Relaxed structures: Fm-3m Au(111) on I4/mmm Bi2O2Se(103)

9 cells of Au(111) on 2 of Bi2O2Se(103), with [1-32] along [010]; the film is strained by +1.8% and −2.2% in the plane and +0.3% along its normal. The learned potential PET-MAD placed the film on the substrate, for up to three pairs of terminations. DFT then relaxed up to 6 Å on each side of the interface, with the rest of the substrate held and the rest of the film rigid, and the same atoms of each slab alone.

The strained slab of Fm-3m Au(111) alone (Au45), relaxed in r2SCAN+rVV10:
45
Lattice="-7.769 0 0 -1.9422 -8.4443 0 0 0 23.04" pbc="T T F"
Au -9.661 -8.341 6.779
Au -6.857 -7.404 6.779
Au -4.051 -6.465 6.779
Au -9.014 -5.527 6.779
Au -6.209 -4.589 6.779
Au -3.403 -3.65 6.78
Au -8.366 -2.712 6.779
Au -5.562 -1.774 6.779
Au -2.756 -0.835 6.779
Au -3.565 -8.048 9.173
Au -8.529 -7.11 9.173
Au -5.723 -6.172 9.173
Au -2.918 -5.233 9.173
Au -7.882 -4.295 9.173
Au -5.076 -3.357 9.173
Au -2.27 -2.418 9.173
Au -7.234 -1.48 9.173
Au -4.428 -0.542 9.173
Au -5.25 -7.754 11.526
Au -2.445 -6.816 11.526
Au -7.408 -5.878 11.526
Au -4.603 -4.939 11.526
Au -1.798 -4.001 11.526
Au -6.761 -3.063 11.526
Au -3.956 -2.124 11.526
Au -1.15 -1.186 11.526
Au -6.114 -0.248 11.526
Au -1.943 -8.383 13.904
Au -6.907 -7.444 13.904
Au -4.101 -6.506 13.904
Au -1.296 -5.568 13.904
Au -6.259 -4.63 13.904
Au -3.454 -3.691 13.904
Au -0.648 -2.753 13.904
Au -5.612 -1.815 13.904
Au -2.807 -0.876 13.904
Au -3.599 -8.078 16.34
Au -8.563 -7.14 16.34
Au -5.757 -6.202 16.34
Au -2.952 -5.264 16.34
Au -7.915 -4.325 16.34
Au -5.11 -3.387 16.34
Au -2.304 -2.449 16.34
Au -7.268 -1.511 16.34
Au -4.462 -0.572 16.34
